Relaxed structures: Im-3m Li(110) on C2/c Ta6S(10-1)

18 cells of Li(110) on 2 of Ta6S(10-1), with [001] along [010]; the film is strained by +1.1% and +0.9% in the plane and −0.7% along its normal. The learned potential PET-MAD placed the film on the substrate, for up to three pairs of terminations. DFT then relaxed up to 6 Å on each side of the interface, with the rest of the substrate held and the rest of the film rigid, and the same atoms of each slab alone.

The interface (Li90S16Ta96), relaxed in r2SCAN+rVV10:
202
Lattice="10.5127 0 0 0 14.9043 0 0 0 35.84" pbc="T T F"
Ta 1.663 7.239 6.847
Ta 6.919 7.239 6.847
Ta 3.519 1.133 6.942
Ta 8.775 1.133 6.942
Ta 4.369 8.583 6.939
Ta 9.625 8.583 6.939
Ta 0.967 14.69 6.851
Ta 6.223 14.69 6.851
S 3.046 3.666 7.098
S 8.302 3.666 7.098
S 4.835 11.116 7.097
S 10.091 11.116 7.097
Ta 4.354 5.751 7.628
Ta 9.61 5.751 7.628
Ta 3.534 13.203 7.628
Ta 8.79 13.203 7.628
Ta 0.921 2.428 7.834
Ta 6.178 2.428 7.834
Ta 1.712 9.882 7.834
Ta 6.969 9.882 7.834
Ta 1.641 5.152 8.811
Ta 6.897 5.152 8.811
Ta 0.994 12.605 8.812
Ta 6.25 12.605 8.812
Ta 4.826 0.278 9.228
Ta 10.083 0.278 9.228
Ta 3.058 7.731 9.225
Ta 8.314 7.731 9.225
Ta 2.205 0.318 9.303
Ta 7.461 0.318 9.303
Ta 0.422 7.769 9.3
Ta 5.679 7.769 9.3
Ta 3.569 2.884 9.513
Ta 8.825 2.884 9.513
Ta 4.319 10.335 9.512
Ta 9.575 10.335 9.512
Ta 4.39 5.485 10.625
Ta 9.647 5.485 10.625
Ta 3.491 12.935 10.623
Ta 8.748 12.935 10.623
Ta 0.794 2.384 10.911
Ta 6.05 2.384 10.911
Ta 1.838 9.837 10.909
Ta 7.094 9.837 10.909
S 2.171 4.42 11.07
S 7.428 4.42 11.07
S 0.458 11.873 11.069
S 5.714 11.873 11.069
Ta 1.819 6.816 11.512
Ta 7.075 6.816 11.512
Ta 0.807 14.267 11.514
Ta 6.063 14.267 11.514
Ta 3.576 0.749 11.814
Ta 8.833 0.749 11.814
Ta 4.308 8.201 11.814
Ta 9.565 8.201 11.814
Ta 3.576 3.283 12.771
Ta 8.833 3.283 12.771
Ta 4.308 10.735 12.771
Ta 9.565 10.735 12.771
Ta 6.043 4.649 13.091
Ta 0.791 4.654 13.09
Ta 1.837 12.106 13.09
Ta 7.097 12.101 13.091
S 0.436 7.069 13.528
S 5.693 7.062 13.528
S 2.192 14.521 13.528
S 7.447 14.514 13.528
Ta 6.052 1.647 13.707
Ta 0.806 1.657 13.7
Ta 1.822 9.11 13.699
Ta 7.089 9.099 13.706
Ta 3.469 5.964 13.979
Ta 8.726 5.964 13.979
Ta 4.415 13.416 13.98
Ta 9.671 13.417 13.979
Ta 8.799 1.148 15.071
Ta 3.526 1.179 15.063
Ta 4.341 8.6 15.072
Ta 9.615 8.631 15.062
Ta 2.179 3.723 15.344
Ta 7.434 3.688 15.324
Ta 5.706 11.139 15.325
Ta 0.449 11.175 15.343
Ta 4.79 3.725 15.41
Ta 10.054 3.72 15.384
Ta 3.086 11.172 15.384
Ta 8.35 11.177 15.409
Ta 0.907 6.29 15.793
Ta 6.165 6.268 15.789
Ta 1.721 13.742 15.793
Ta 6.974 13.72 15.789
Ta 6.148 1.53 16.744
Ta 0.906 1.561 16.733
Ta 1.72 9.014 16.732
Ta 6.994 8.982 16.744
Ta 8.727 5.678 17.036
Ta 4.413 13.129 17.037
Ta 3.463 5.654 17.109
Ta 9.678 13.107 17.107
S 8.331 0.345 17.401
S 3.171 0.43 17.399
S 4.81 7.797 17.401
S 9.965 7.884 17.398
Ta 8.774 2.808 17.725
Ta 4.364 10.259 17.725
Ta 3.449 2.888 17.795
Ta 6.199 4.111 17.826
Ta 0.828 4.218 17.84
Ta 9.691 10.342 17.793
Ta 6.94 11.562 17.826
Ta 1.798 11.672 17.841
Li 6.338 6.695 18.901
Li 6.805 14.146 18.899
Li 0.835 6.919 18.974
Li 1.788 14.373 18.978
Li 9.429 0.189 19.509
Li 4.421 0.62 19.476
Li 3.706 7.639 19.508
Li 8.719 8.082 19.48
Li 6.748 2.117 19.745
Li 0.82 2.248 19.72
Li 6.382 9.567 19.747
Li 1.8 9.699 19.72
Li 8.834 4.772 19.768
Li 4.31 12.222 19.768
Li 2.571 5.037 19.889
Li 0.045 12.488 19.886
Li 4.843 4.219 20.205
Li 8.291 11.658 20.21
Li 9.053 2.324 21.709
Li 2.699 2.492 21.699
Li 4.076 9.775 21.71
Li 10.441 9.948 21.708
Li 0.508 4.693 21.767
Li 2.114 12.151 21.76
Li 0.724 0.037 21.926
Li 7.148 4.753 21.898
Li 5.846 7.333 21.854
Li 1.897 7.485 21.925
Li 5.987 12.202 21.904
Li 7.282 14.786 21.852
Li 9.195 7.081 22.058
Li 3.941 14.535 22.058
Li 5.552 2.282 22.202
Li 7.581 9.727 22.205
Li 3.856 5.358 22.409
Li 9.277 12.815 22.406
Li 2.186 0.003 24.443
Li 5.691 0.003 24.443
Li 9.195 0.003 24.443
Li 0.434 2.487 24.443
Li 3.938 2.487 24.443
Li 7.443 2.487 24.443
Li 2.186 4.971 24.443
Li 5.691 4.971 24.443
Li 9.195 4.971 24.443
Li 0.434 7.455 24.443
Li 3.938 7.455 24.443
Li 7.443 7.455 24.443
Li 2.186 9.939 24.443
Li 5.691 9.939 24.443
Li 9.195 9.939 24.443
Li 0.434 12.423 24.443
Li 3.938 12.423 24.443
Li 7.443 12.423 24.443
Li 2.186 2.472 26.848
Li 5.69 2.472 26.848
Li 9.194 2.472 26.848
Li 0.434 4.956 26.848
Li 3.938 4.956 26.848
Li 7.442 4.956 26.848
Li 2.186 7.44 26.848
Li 5.69 7.44 26.848
Li 9.194 7.44 26.848
Li 0.434 9.924 26.848
Li 3.938 9.924 26.848
Li 7.442 9.924 26.848
Li 2.186 12.408 26.848
Li 5.69 12.408 26.848
Li 9.194 12.408 26.848
Li 0.434 14.892 26.848
Li 3.938 14.892 26.848
Li 7.442 14.892 26.848
Li 2.183 0.003 29.2
Li 5.688 0.003 29.2
Li 9.192 0.003 29.2
Li 0.431 2.487 29.2
Li 3.935 2.487 29.2
Li 7.44 2.487 29.2
Li 2.183 4.971 29.2
Li 5.688 4.971 29.2
Li 9.192 4.971 29.2
Li 0.431 7.455 29.2
Li 3.935 7.455 29.2
Li 7.44 7.455 29.2
Li 2.183 9.939 29.2
Li 5.688 9.939 29.2
Li 9.192 9.939 29.2
Li 0.431 12.423 29.2
Li 3.935 12.423 29.2
Li 7.44 12.423 29.2

The strained slab of Im-3m Li(110) alone (Li90), relaxed in r2SCAN+rVV10:
90
Lattice="10.5127 0 0 0 14.9043 0 0 0 23.04" pbc="T T F"
Li 2.187 0.033 6.766
Li 5.691 0.033 6.766
Li 9.195 0.033 6.766
Li 0.435 2.517 6.766
Li 3.939 2.517 6.766
Li 7.443 2.517 6.766
Li 2.187 5.001 6.766
Li 5.691 5.001 6.766
Li 9.195 5.001 6.766
Li 0.435 7.485 6.766
Li 3.939 7.485 6.766
Li 7.443 7.485 6.766
Li 2.187 9.969 6.766
Li 5.691 9.969 6.766
Li 9.195 9.969 6.766
Li 0.435 12.453 6.766
Li 3.939 12.453 6.766
Li 7.443 12.453 6.766
Li 0.438 0.021 9.116
Li 3.942 0.021 9.116
Li 7.446 0.021 9.116
Li 2.19 2.505 9.116
Li 5.694 2.505 9.116
Li 9.198 2.505 9.116
Li 0.438 4.989 9.116
Li 3.942 4.989 9.116
Li 7.446 4.989 9.116
Li 2.19 7.473 9.116
Li 5.694 7.473 9.116
Li 9.198 7.473 9.116
Li 0.438 9.957 9.116
Li 3.942 9.957 9.116
Li 7.446 9.957 9.116
Li 2.19 12.441 9.116
Li 5.694 12.441 9.116
Li 9.198 12.441 9.116
Li 2.19 0.032 11.517
Li 5.694 0.032 11.517
Li 9.199 0.032 11.517
Li 0.438 2.516 11.517
Li 3.942 2.516 11.517
Li 7.447 2.516 11.517
Li 2.19 5 11.517
Li 5.694 5 11.517
Li 9.199 5 11.517
Li 0.438 7.484 11.517
Li 3.942 7.484 11.517
Li 7.447 7.484 11.517
Li 2.19 9.968 11.517
Li 5.694 9.968 11.517
Li 9.199 9.968 11.517
Li 0.438 12.452 11.517
Li 3.942 12.452 11.517
Li 7.447 12.452 11.517
Li 0.438 0.016 13.922
Li 3.942 0.016 13.922
Li 7.446 0.016 13.922
Li 2.19 2.5 13.922
Li 5.694 2.5 13.922
Li 9.198 2.5 13.922
Li 0.438 4.984 13.922
Li 3.942 4.984 13.922
Li 7.446 4.984 13.922
Li 2.19 7.468 13.922
Li 5.694 7.468 13.922
Li 9.198 7.468 13.922
Li 0.438 9.953 13.922
Li 3.942 9.953 13.922
Li 7.446 9.953 13.922
Li 2.19 12.436 13.922
Li 5.694 12.436 13.922
Li 9.198 12.436 13.922
Li 2.187 0.032 16.274
Li 5.691 0.032 16.274
Li 9.195 0.032 16.274
Li 0.435 2.516 16.274
Li 3.939 2.516 16.274
Li 7.443 2.516 16.274
Li 2.187 5 16.274
Li 5.691 5 16.274
Li 9.195 5 16.274
Li 0.435 7.484 16.274
Li 3.939 7.484 16.274
Li 7.443 7.484 16.274
Li 2.187 9.968 16.274
Li 5.691 9.968 16.274
Li 9.195 9.968 16.274
Li 0.435 12.452 16.274
Li 3.939 12.452 16.274
Li 7.443 12.452 16.274
